Relaxed structures from a DFT study of interstitial H at the coherent twin boundary on (111) in Al (Fm-3m)

They can include metastable forms, forms that only their symmetry keeps from distorting, and reference structures, such as a clean host or a free molecule. Many lattices were held, and may come from another functional. Learned potentials proposed many of the starting structures, and made any amorphous part.

A periodic cell with the fault and a point defect at one site (192 Al and 1 H atoms), relaxed in r2SCAN:
193
Lattice="8.4618 -4.8854 0 0 9.7708 0 0 0 36.9409" pbc="T T T"
Al 5.64 -3.256 2.267
Al 1.41 -0.813 2.268
Al 4.231 -0.813 2.267
Al 7.051 -0.813 2.267
Al -0.001 1.63 2.268
Al 2.82 1.63 2.268
Al 5.641 1.629 2.267
Al 1.41 4.073 2.267
Al 4.231 4.073 2.267
Al 7.05 4.072 2.267
Al -0.001 6.515 2.267
Al 2.82 6.515 2.267
Al 7.05 -4.071 4.572
Al 2.821 -1.628 4.572
Al 5.641 -1.627 4.572
Al 1.41 0.815 4.572
Al 4.231 0.815 4.572
Al 7.051 0.815 4.572
Al 0 3.259 4.572
Al 2.82 3.259 4.572
Al 5.64 3.258 4.572
Al 8.461 3.258 4.572
Al 1.41 5.701 4.572
Al 4.23 5.701 4.572
Al 8.46 -4.885 6.87
Al 4.231 -2.442 6.871
Al 7.051 -2.442 6.87
Al 2.821 0.001 6.87
Al 5.641 0.001 6.871
Al 1.41 2.445 6.87
Al 4.231 2.444 6.87
Al 7.051 2.444 6.871
Al 0 4.887 6.871
Al 2.82 4.887 6.871
Al 5.641 4.886 6.871
Al 1.41 7.329 6.87
Al 5.64 -3.256 9.191
Al 1.41 -0.813 9.191
Al 4.231 -0.813 9.191
Al 7.051 -0.813 9.191
Al -0.001 1.63 9.191
Al 2.82 1.63 9.191
Al 5.641 1.629 9.191
Al 1.41 4.072 9.191
Al 4.23 4.073 9.191
Al 7.051 4.072 9.191
Al -0.001 6.515 9.191
Al 2.82 6.515 9.191
Al 4.23 -2.442 11.511
Al 7.05 -2.441 11.511
Al -0.001 0.001 11.511
Al 2.82 0.001 11.511
Al 5.641 0.001 11.511
Al 1.41 2.444 11.511
Al 4.231 2.444 11.511
Al 7.051 2.444 11.511
Al -0.001 4.887 11.511
Al 2.82 4.887 11.511
Al 5.64 4.886 11.511
Al 1.41 7.328 11.511
Al 7.05 -4.07 13.809
Al 2.821 -1.628 13.809
Al 5.64 -1.627 13.809
Al 1.41 0.815 13.809
Al 4.231 0.815 13.809
Al 7.051 0.815 13.808
Al -0.001 3.259 13.809
Al 2.82 3.259 13.809
Al 5.641 3.258 13.809
Al 8.461 3.257 13.809
Al 1.41 5.7 13.809
Al 4.23 5.701 13.808
Al 5.64 -3.256 16.114
Al 1.41 -0.813 16.113
Al 4.23 -0.813 16.115
Al 7.05 -0.812 16.114
Al -0.001 1.63 16.113
Al 2.82 1.63 16.113
Al 5.642 1.63 16.114
Al 8.461 1.629 16.114
Al 1.41 4.072 16.115
Al 4.231 4.073 16.114
Al 7.051 4.072 16.115
Al 2.82 6.514 16.114
Al 4.23 -2.442 18.418
Al 7.052 -2.442 18.415
Al 0 0.002 18.419
Al 2.819 0.002 18.419
Al 5.64 0.002 18.418
Al 8.461 0 18.418
Al 1.41 2.443 18.419
Al 4.23 2.443 18.415
Al 7.052 2.444 18.418
Al 2.82 4.886 18.418
Al 5.641 4.887 18.418
Al 1.41 7.33 18.415
Al 7.052 -4.07 20.722
Al 2.82 -1.627 20.722
Al 5.647 -1.631 20.716
Al 1.41 0.815 20.734
Al 4.23 0.815 20.722
Al 7.051 0.815 20.722
Al 0 3.258 20.722
Al 2.82 3.258 20.722
Al 5.635 3.254 20.716
Al 1.41 5.708 20.716
Al 4.23 5.701 20.722
Al 0 8.144 20.722
Al 1.41 -0.809 23.039
Al 4.252 -0.826 23.011
Al 7.061 -0.817 23.029
Al 0.003 1.627 23.039
Al 2.816 1.627 23.039
Al 5.632 1.622 23.029
Al 8.459 1.64 23.029
Al 1.41 4.097 23.011
Al 4.22 4.069 23.029
Al 7.029 4.06 23.011
Al 2.822 6.526 23.029
Al 5.649 6.508 23.029
Al 4.257 -2.459 25.334
Al 7.068 -2.451 25.337
Al 2.913 -0.053 25.298
Al 5.669 -0.014 25.334
Al 8.46 0.033 25.334
Al 4.213 2.434 25.337
Al 7.024 2.427 25.334
Al 1.41 2.551 25.298
Al 8.368 4.833 25.298
Al 2.821 4.918 25.334
Al 5.613 4.872 25.334
Al 1.41 7.349 25.337
H 1.41 0.815 25.946
Al 7.059 -4.074 27.661
Al 2.82 -1.618 27.661
Al 5.646 -1.63 27.661
Al 4.222 0.811 27.661
Al 7.051 0.815 27.665
Al 0.007 3.253 27.661
Al 2.812 3.253 27.661
Al 5.636 3.255 27.661
Al 1.41 5.707 27.661
Al 4.23 5.701 27.665
Al 0 8.152 27.661
Al 1.41 0.815 27.799
Al 4.232 -2.441 29.987
Al 7.052 -2.442 29.987
Al 2.831 -0.005 30.026
Al 5.64 -0.001 29.987
Al 4.23 2.443 29.987
Al 7.049 2.445 29.987
Al 1.41 2.456 30.026
Al 0.001 4.887 29.987
Al 2.818 4.887 29.987
Al 5.641 4.885 29.987
Al 8.45 4.88 30.026
Al 1.41 7.33 29.987
Al 5.64 -3.257 32.292
Al 8.457 -3.254 32.305
Al 4.237 -0.817 32.303
Al 7.051 -0.813 32.292
Al 2.824 1.632 32.305
Al 5.641 1.629 32.292
Al 8.461 1.63 32.292
Al 1.41 4.08 32.303
Al 4.23 4.073 32.292
Al 7.044 4.068 32.303
Al 2.821 6.515 32.292
Al 1.41 8.953 32.305
Al 7.049 -4.071 34.604
Al 2.821 -1.629 34.604
Al 5.643 -1.629 34.604
Al 8.461 -1.626 34.604
Al 1.41 0.815 34.602
Al 4.232 0.815 34.604
Al 7.051 0.815 34.601
Al 2.821 3.26 34.604
Al 5.638 3.257 34.604
Al 8.46 3.257 34.604
Al 1.41 5.704 34.604
Al 4.23 5.701 34.601
Al 8.461 -4.885 36.906
Al 4.231 -2.442 36.906
Al 7.051 -2.442 36.908
Al 2.821 0.001 36.906
Al 5.642 0.001 36.906
Al 1.41 2.445 36.906
Al 4.23 2.444 36.908
Al 7.05 2.443 36.906
Al -0.001 4.887 36.906
Al 2.82 4.887 36.906
Al 5.64 4.886 36.906
Al 1.41 7.329 36.908

A periodic cell with the fault and a point defect at one site (192 Al and 1 H atoms), relaxed in r2SCAN:
193
Lattice="8.4618 -4.8854 0 0 9.7708 0 0 0 36.9409" pbc="T T T"
Al 5.641 -3.256 2.268
Al 8.461 -3.256 2.266
Al 1.409 -0.814 2.266
Al 4.231 -0.814 2.266
Al 7.051 -0.813 2.267
Al 2.82 1.629 2.267
Al 5.641 1.629 2.266
Al 1.41 4.072 2.266
Al 4.23 4.072 2.266
Al 7.051 4.072 2.267
Al -0.001 6.515 2.268
Al 2.82 6.514 2.267
Al 7.051 -4.07 4.571
Al 2.82 -1.628 4.57
Al 5.641 -1.628 4.571
Al 8.461 -1.627 4.57
Al 1.409 0.815 4.571
Al 4.231 0.815 4.571
Al 7.051 0.815 4.571
Al 2.82 3.258 4.571
Al 5.641 3.258 4.57
Al 1.41 5.701 4.571
Al 4.23 5.701 4.571
Al -0.001 8.143 4.571
Al 4.23 -2.442 6.87
Al 7.051 -2.441 6.87
Al 0 0.001 6.87
Al 2.82 0 6.87
Al 5.641 0.001 6.87
Al 8.461 0.001 6.87
Al 1.409 2.444 6.87
Al 4.231 2.444 6.87
Al 7.051 2.444 6.87
Al 2.82 4.886 6.87
Al 5.641 4.886 6.87
Al 1.41 7.329 6.87
Al 5.641 -3.256 9.19
Al 1.409 -0.813 9.19
Al 4.231 -0.813 9.19
Al 7.051 -0.813 9.19
Al -0.001 1.629 9.19
Al 2.82 1.629 9.19
Al 5.641 1.629 9.19
Al 1.41 4.072 9.19
Al 4.23 4.072 9.19
Al 7.051 4.072 9.19
Al -0.001 6.515 9.19
Al 2.82 6.515 9.19
Al 4.23 -2.443 11.511
Al 7.05 -2.441 11.511
Al -0.001 0.001 11.51
Al 2.82 0.001 11.51
Al 5.641 0.001 11.51
Al 8.46 0.001 11.511
Al 1.409 2.444 11.51
Al 4.231 2.444 11.51
Al 7.051 2.444 11.511
Al 2.82 4.886 11.51
Al 5.641 4.886 11.511
Al 1.41 7.328 11.511
Al 7.051 -4.07 13.81
Al 2.82 -1.628 13.809
Al 5.641 -1.628 13.81
Al 8.461 -1.627 13.809
Al 1.41 0.815 13.809
Al 4.23 0.815 13.809
Al 7.051 0.815 13.81
Al 2.82 3.258 13.809
Al 5.641 3.258 13.809
Al 1.41 5.701 13.81
Al 4.23 5.701 13.81
Al -0.001 8.143 13.81
Al 5.641 -3.256 16.114
Al 1.41 -0.813 16.114
Al 4.23 -0.813 16.114
Al 7.051 -0.813 16.114
Al 0 1.629 16.114
Al 2.82 1.629 16.115
Al 5.64 1.629 16.114
Al 1.41 4.072 16.114
Al 4.23 4.072 16.114
Al 7.051 4.072 16.114
Al -0.001 6.515 16.114
Al 2.82 6.515 16.114
Al 8.461 -4.885 18.416
Al 4.23 -2.442 18.416
Al 7.051 -2.441 18.416
Al 2.82 0 18.419
Al 5.641 0.001 18.416
Al 1.409 2.444 18.419
Al 4.231 2.444 18.419
Al 7.051 2.444 18.416
Al -0.001 4.886 18.416
Al 2.82 4.887 18.416
Al 5.641 4.886 18.416
Al 1.41 7.329 18.416
Al 7.05 -4.07 20.72
Al 2.82 -1.628 20.723
Al 5.641 -1.628 20.72
Al 8.461 -1.627 20.723
Al 1.409 0.815 20.72
Al 4.231 0.815 20.72
Al 7.052 0.815 20.72
Al 2.82 3.259 20.72
Al 5.641 3.258 20.723
Al 8.461 3.257 20.72
Al 1.41 5.701 20.72
Al 4.23 5.701 20.72
Al 5.641 -3.256 23.028
Al 8.459 -3.257 23.027
Al 4.232 -0.815 23.027
Al 7.048 -0.811 23.03
Al 2.82 1.629 23.019
Al 5.643 1.629 23.027
Al 1.409 4.074 23.027
Al 4.231 4.074 23.027
Al 7.054 4.074 23.03
Al -0.001 6.515 23.028
Al 2.82 6.511 23.03
Al 1.408 8.956 23.027
Al 7.047 -2.439 25.33
Al 0.003 0.003 25.338
Al 2.82 -0.019 25.316
Al 5.637 0.003 25.338
Al 8.457 0.003 25.33
Al 7.055 2.446 25.33
Al 1.392 2.454 25.316
Al 4.248 2.454 25.316
Al 2.82 4.882 25.338
Al 5.645 4.889 25.33
Al 1.41 7.324 25.33
Al 4.23 7.324 25.33
H 2.82 1.629 27.135
Al 2.82 -1.612 27.659
Al 5.661 -1.644 27.664
Al 1.332 0.771 27.7
Al 4.308 0.771 27.7
Al 7.075 0.806 27.664
Al 8.441 3.242 27.664
Al 0.013 3.25 27.659
Al 2.82 3.347 27.7
Al 5.627 3.25 27.659
Al 1.406 5.726 27.664
Al 4.234 5.726 27.664
Al 7.027 5.691 27.664
Al 4.232 -2.435 29.993
Al 7.056 -2.447 29.993
Al 2.82 -0.001 29.988
Al 5.658 -0.009 30.007
Al 1.408 2.445 29.988
Al 4.232 2.445 29.988
Al 7.046 2.439 29.993
Al 0.006 4.884 29.993
Al 2.82 4.906 30.007
Al 5.634 4.884 29.993
Al 8.444 4.876 30.007
Al 1.408 7.336 29.993
Al 5.641 -3.256 32.296
Al 8.461 -3.257 32.297
Al 1.409 -0.813 32.297
Al 4.231 -0.813 32.297
Al 7.056 -0.816 32.299
Al 2.82 1.629 32.292
Al 5.641 1.628 32.297
Al 1.41 4.073 32.297
Al 4.23 4.073 32.297
Al 7.046 4.069 32.299
Al -0.001 6.515 32.296
Al 2.82 6.521 32.299
Al 7.051 -4.07 34.601
Al 2.82 -1.627 34.605
Al 5.641 -1.628 34.601
Al 1.41 0.815 34.601
Al 4.23 0.815 34.601
Al 7.051 0.815 34.601
Al 0 3.257 34.605
Al 2.82 3.258 34.601
Al 5.64 3.257 34.605
Al 1.41 5.701 34.601
Al 4.231 5.701 34.601
Al -0.001 8.143 34.601
Al 4.231 -2.442 36.906
Al 7.05 -2.442 36.906
Al 0 0.001 36.904
Al 2.82 0.001 36.905
Al 5.64 0.001 36.904
Al 8.461 0.001 36.906
Al 1.41 2.444 36.905
Al 4.23 2.444 36.905
Al 7.052 2.444 36.906
Al 2.82 4.886 36.904
Al 5.641 4.887 36.906
Al 1.41 7.328 36.906

A periodic cell with the fault and a point defect at one site (192 Al and 1 H atoms), relaxed in r2SCAN:
193
Lattice="8.4618 -4.8854 0 0 9.7708 0 0 0 36.9409" pbc="T T T"
Al 8.452 -3.253 2.224
Al 2.83 1.632 2.224
Al 1.41 8.944 2.224
Al 4.231 -0.816 2.257
Al 7.051 -0.817 2.257
Al 5.64 1.627 2.257
Al 1.41 4.07 2.257
Al 4.23 4.068 2.257
Al 7.051 4.069 2.257
Al 0 6.513 2.257
Al 2.819 6.513 2.257
Al 5.642 6.512 2.257
Al 1.41 0.813 4.439
Al 7.059 -4.076 4.569
Al 2.819 -1.621 4.569
Al 5.648 -1.634 4.567
Al 4.222 0.809 4.569
Al 7.051 0.813 4.562
Al 0.007 3.25 4.569
Al 2.813 3.25 4.569
Al 5.633 3.251 4.567
Al 1.41 5.707 4.567
Al 4.23 5.698 4.562
Al 0 8.15 4.569
H 1.41 0.813 6.286
Al 7.068 -2.454 6.87
Al 2.913 -0.055 6.917
Al 5.67 -0.016 6.873
Al 8.459 0.031 6.873
Al 4.214 2.431 6.87
Al 7.024 2.423 6.873
Al 1.41 2.549 6.917
Al 8.368 4.83 6.917
Al 2.822 4.916 6.873
Al 5.612 4.87 6.873
Al 1.41 7.346 6.87
Al 4.257 7.308 6.873
Al 1.41 -0.814 9.188
Al 4.253 -0.829 9.218
Al 7.06 -0.819 9.2
Al 0.001 1.626 9.188
Al 2.818 1.626 9.188
Al 5.633 1.621 9.2
Al 8.46 1.636 9.2
Al 1.41 4.095 9.218
Al 4.222 4.066 9.2
Al 7.029 4.057 9.218
Al 2.821 6.522 9.2
Al 5.648 6.506 9.2
Al 7.051 -2.444 11.523
Al 0.001 -0.001 11.515
Al 2.819 -0.001 11.515
Al 5.643 0 11.527
Al 8.458 -0.001 11.527
Al 1.41 2.44 11.515
Al 4.231 2.441 11.523
Al 7.052 2.438 11.527
Al 2.823 4.885 11.527
Al 5.638 4.886 11.527
Al 1.41 7.326 11.523
Al 4.23 7.323 11.527
Al 5.641 -1.63 13.824
Al 1.41 0.813 13.819
Al 4.23 0.812 13.822
Al 7.051 0.813 13.828
Al 0 3.255 13.822
Al 2.819 3.255 13.822
Al 5.64 3.255 13.824
Al 1.41 5.699 13.824
Al 4.23 5.698 13.828
Al 7.052 5.698 13.822
Al 0 8.141 13.822
Al 2.82 8.141 13.822
Al 4.231 -0.816 16.128
Al 7.051 -0.816 16.129
Al -0.001 1.627 16.129
Al 2.82 1.627 16.129
Al 5.64 1.627 16.129
Al 1.41 4.07 16.128
Al 4.23 4.069 16.129
Al 7.051 4.069 16.128
Al 0 6.513 16.129
Al 2.82 6.513 16.129
Al 5.641 6.512 16.129
Al 1.41 8.955 16.129
Al 7.051 -2.444 18.432
Al 2.821 -0.002 18.431
Al 5.641 -0.002 18.431
Al 1.41 2.442 18.431
Al 4.23 2.441 18.432
Al 7.051 2.441 18.431
Al -0.001 4.884 18.431
Al 2.82 4.884 18.431
Al 5.64 4.884 18.431
Al 8.461 4.883 18.431
Al 1.41 7.326 18.432
Al 4.231 7.326 18.431
Al 5.641 -1.63 20.733
Al 1.41 0.813 20.732
Al 4.231 0.813 20.733
Al 7.051 0.813 20.733
Al -0.001 3.256 20.733
Al 2.82 3.256 20.733
Al 5.641 3.255 20.733
Al 8.461 3.255 20.733
Al 1.41 5.698 20.733
Al 4.23 5.698 20.733
Al 7.05 5.698 20.733
Al 2.821 8.14 20.733
Al 4.23 -0.816 23.038
Al 7.051 -0.816 23.038
Al -0.001 1.627 23.038
Al 2.82 1.627 23.038
Al 5.641 1.627 23.038
Al 1.41 4.07 23.038
Al 4.23 4.07 23.038
Al 7.051 4.07 23.038
Al -0.001 6.512 23.038
Al 2.82 6.512 23.038
Al 5.64 6.512 23.038
Al 1.41 8.955 23.038
Al 7.051 -2.444 25.337
Al 2.82 -0.002 25.337
Al 5.641 -0.002 25.337
Al 1.41 2.442 25.337
Al 4.231 2.441 25.337
Al 7.051 2.441 25.337
Al -0.001 4.884 25.337
Al 2.82 4.884 25.337
Al 5.64 4.884 25.337
Al 8.461 4.884 25.337
Al 1.41 7.326 25.337
Al 4.231 7.326 25.337
Al 5.641 -1.63 27.657
Al 8.461 -1.63 27.657
Al 1.41 0.813 27.657
Al 4.231 0.813 27.657
Al 7.051 0.813 27.657
Al 2.821 3.256 27.657
Al 5.641 3.255 27.657
Al 1.41 5.698 27.657
Al 4.23 5.698 27.657
Al 7.05 5.698 27.657
Al 0 8.14 27.657
Al 2.82 8.14 27.657
Al 7.051 -2.444 29.979
Al 2.82 -0.002 29.977
Al 5.641 -0.001 29.978
Al 1.41 2.441 29.977
Al 4.231 2.441 29.979
Al 7.051 2.441 29.978
Al -0.001 4.884 29.978
Al 2.82 4.884 29.978
Al 5.64 4.884 29.978
Al 1.41 7.326 29.979
Al 4.23 7.326 29.978
Al 0 9.769 29.977
Al 4.23 -0.816 32.275
Al 7.051 -0.815 32.277
Al 0 1.627 32.277
Al 2.82 1.627 32.277
Al 5.641 1.627 32.277
Al 1.41 4.07 32.275
Al 4.231 4.07 32.277
Al 7.051 4.069 32.275
Al -0.001 6.512 32.277
Al 2.82 6.512 32.277
Al 5.64 6.512 32.277
Al 1.41 8.955 32.277
Al 5.638 -1.629 34.582
Al 8.46 -1.629 34.582
Al 1.41 0.813 34.583
Al 4.232 0.813 34.582
Al 7.051 0.813 34.584
Al 2.821 3.256 34.582
Al 5.643 3.257 34.582
Al 1.41 5.695 34.582
Al 4.23 5.698 34.584
Al 7.05 5.698 34.582
Al -0.001 8.139 34.582
Al 2.82 8.139 34.582
Al 7.045 -2.441 36.881
Al 2.823 -0.003 36.88
Al 5.641 -0.001 36.89
Al 8.461 -0.002 36.89
Al 1.41 2.444 36.88
Al 4.236 2.444 36.881
Al 7.052 2.441 36.89
Al 2.821 4.883 36.89
Al 5.641 4.884 36.89
Al 8.459 4.882 36.88
Al 1.41 7.32 36.881
Al 4.23 7.326 36.89

A periodic cell with the fault and a point defect at one site (192 Al and 1 H atoms), relaxed in r2SCAN:
193
Lattice="8.4618 -4.8854 0 0 9.7708 0 0 0 36.9409" pbc="T T T"
Al 5.641 -3.256 2.262
Al 8.461 -3.255 2.262
Al 1.409 -0.813 2.263
Al 4.231 -0.813 2.263
Al 7.051 -0.813 2.262
Al 2.82 1.63 2.263
Al 5.641 1.63 2.262
Al 1.41 4.072 2.262
Al 4.23 4.072 2.262
Al 7.051 4.073 2.262
Al 0 6.515 2.262
Al 2.82 6.515 2.262
Al 7.051 -4.07 4.567
Al 2.82 -1.627 4.568
Al 5.641 -1.627 4.567
Al 1.41 0.816 4.568
Al 4.231 0.816 4.568
Al 7.051 0.816 4.567
Al -0.001 3.258 4.567
Al 2.82 3.258 4.567
Al 5.641 3.258 4.567
Al 1.41 5.701 4.567
Al 4.23 5.701 4.567
Al -0.001 8.144 4.567
Al 4.231 -2.442 6.866
Al 7.051 -2.441 6.867
Al -0.001 0.001 6.866
Al 2.82 0.001 6.867
Al 5.641 0.001 6.866
Al 1.41 2.444 6.866
Al 4.23 2.444 6.866
Al 7.051 2.444 6.867
Al 0 4.887 6.866
Al 2.82 4.887 6.867
Al 5.641 4.887 6.866
Al 1.41 7.329 6.866
Al 5.641 -3.256 9.186
Al 8.461 -3.255 9.187
Al 1.41 -0.813 9.187
Al 4.231 -0.813 9.187
Al 7.051 -0.813 9.186
Al 2.82 1.63 9.187
Al 5.641 1.63 9.187
Al 1.41 4.073 9.186
Al 4.23 4.073 9.186
Al 7.051 4.072 9.186
Al -0.001 6.515 9.186
Al 2.82 6.514 9.187
Al 8.461 -4.884 11.507
Al 4.231 -2.442 11.507
Al 7.051 -2.441 11.507
Al 2.82 0.001 11.506
Al 5.641 0.001 11.507
Al 1.41 2.445 11.507
Al 4.231 2.445 11.507
Al 7.051 2.444 11.507
Al 0 4.887 11.506
Al 2.82 4.886 11.507
Al 5.641 4.887 11.506
Al 1.409 7.329 11.507
Al 7.05 -4.069 13.806
Al 2.82 -1.627 13.804
Al 5.64 -1.627 13.806
Al 8.461 -1.627 13.806
Al 1.41 0.815 13.804
Al 4.23 0.815 13.804
Al 7.052 0.816 13.806
Al 2.82 3.258 13.806
Al 5.641 3.259 13.806
Al 1.41 5.7 13.806
Al 4.23 5.7 13.806
Al 0 8.144 13.806
Al 5.64 -3.256 16.113
Al 1.411 -0.812 16.113
Al 4.23 -0.812 16.113
Al 7.051 -0.812 16.113
Al 0 1.63 16.109
Al 2.82 1.629 16.113
Al 5.64 1.63 16.109
Al 1.409 4.072 16.113
Al 4.231 4.072 16.113
Al 7.051 4.073 16.113
Al 0 6.515 16.113
Al 2.82 6.516 16.109
Al 4.23 -2.441 18.415
Al 7.057 -2.445 18.41
Al 0 0.001 18.415
Al 2.82 0.001 18.426
Al 5.64 0.001 18.415
Al 1.41 2.444 18.415
Al 4.23 2.444 18.415
Al 7.045 2.441 18.41
Al 0 4.887 18.416
Al 2.82 4.894 18.41
Al 5.641 4.887 18.416
Al 1.41 7.33 18.415
Al 2.82 -1.624 20.732
Al 5.662 -1.639 20.704
Al 1.413 0.814 20.732
Al 4.227 0.814 20.732
Al 7.043 0.809 20.721
Al 8.44 3.246 20.704
Al 0.009 3.255 20.721
Al 2.82 3.283 20.704
Al 5.631 3.255 20.721
Al 1.408 5.711 20.721
Al 4.232 5.711 20.721
Al 7.059 5.694 20.721
Al 5.667 -3.273 23.031
Al 4.324 -0.867 22.995
Al 7.079 -0.827 23.031
Al 0.016 1.62 23.034
Al 5.625 1.62 23.034
Al 8.435 1.613 23.031
Al 2.82 1.738 22.995
Al 1.408 4.103 23.031
Al 4.232 4.103 23.031
Al 7.023 4.059 23.031
Al 2.82 6.534 23.034
Al 1.316 8.904 22.995
H 2.82 0.001 23.613
Al 4.23 -2.434 25.336
Al 7.059 -2.446 25.337
Al 0.007 -0.002 25.336
Al 5.634 -0.002 25.336
Al 1.416 2.44 25.336
Al 4.224 2.44 25.336
Al 7.043 2.439 25.337
Al 0 4.887 25.341
Al 2.82 4.896 25.337
Al 5.641 4.887 25.341
Al 1.411 7.337 25.336
Al 2.82 0.001 25.465
Al 7.052 -4.07 27.663
Al 5.642 -1.628 27.662
Al 1.4 0.822 27.697
Al 4.241 0.822 27.697
Al 7.05 0.815 27.663
Al 0 3.258 27.663
Al 2.82 3.26 27.662
Al 5.64 3.258 27.663
Al 8.46 3.258 27.662
Al 1.41 5.701 27.663
Al 4.23 5.701 27.663
Al 2.82 8.132 27.697
Al 4.235 -2.443 29.995
Al 7.053 -2.442 29.988
Al 2.82 0.001 30.005
Al 5.645 -0.002 29.995
Al 1.411 2.449 29.995
Al 4.23 2.449 29.995
Al 7.049 2.443 29.988
Al 0 4.887 29.987
Al 2.82 4.888 29.988
Al 5.641 4.887 29.987
Al 8.457 4.884 29.995
Al 1.405 7.327 29.995
Al 5.643 -3.257 32.293
Al 4.233 -0.814 32.294
Al 7.053 -0.814 32.293
Al 0 1.63 32.292
Al 2.82 1.633 32.294
Al 5.64 1.63 32.292
Al 8.459 1.629 32.293
Al 1.41 4.075 32.293
Al 4.23 4.075 32.293
Al 7.049 4.071 32.293
Al 2.82 6.516 32.292
Al 1.407 8.956 32.294
Al 7.051 -4.07 34.598
Al 2.82 -1.628 34.598
Al 5.642 -1.628 34.599
Al 1.409 0.816 34.598
Al 4.231 0.816 34.598
Al 7.051 0.815 34.598
Al 0 3.258 34.598
Al 2.82 3.26 34.599
Al 5.641 3.258 34.598
Al 8.46 3.258 34.599
Al 1.41 5.701 34.598
Al 4.23 5.701 34.598
Al 4.231 -2.442 36.901
Al 7.051 -2.442 36.901
Al -0.001 0.001 36.901
Al 2.82 0.001 36.902
Al 5.641 0.001 36.901
Al 1.41 2.444 36.901
Al 4.231 2.444 36.901
Al 7.051 2.444 36.901
Al 0 4.887 36.9
Al 2.82 4.887 36.901
Al 5.641 4.887 36.9
Al 1.41 7.329 36.901
